Relaxed structures: NiIn with Pd on 5 of 12 Ni sites and Ga on 6 of 12 In sites

The cell and atoms relaxed within their starting symmetry. The learned potential PET-MAD chose the sites of any additives.

The crystal (Ga6In6Ni7Pd5), relaxed in r2SCAN:
24
Lattice="6.7067 -0.2895 -0.0029 -1.5191 6.5365 0.0023 -2.5977 -3.1212 9.235" pbc="T T T"
Ga 3.418 -0.204 1.384
Ga -0.616 3.149 1.351
Ni 5.62 0.541 2.203
Pd 3.726 2.309 2.242
Ni 1.566 4.042 2.217
Pd -0.522 5.578 2.233
Ga 3.75 4.794 2.863
In 1.236 1.613 3.051
Pd -0.193 -0.129 4.632
In 0.538 4.824 4.615
In -2.065 1.73 4.671
Pd 2.714 3.31 4.663
In 1.282 1.61 6.267
Ga -1.378 -1.524 6.463
Ni 3.11 -2.494 7.022
Pd 1.016 -0.943 7.001
Ni -1.133 0.869 6.994
Ni -2.995 2.587 7.01
Ga 3.386 -0.141 7.77
Ga -0.713 3.188 7.795
Ni 2.108 -1.756 9.222
In -0.038 0.031 9.232
Ni -2.051 1.699 9.194
In 2.598 3.119 9.187
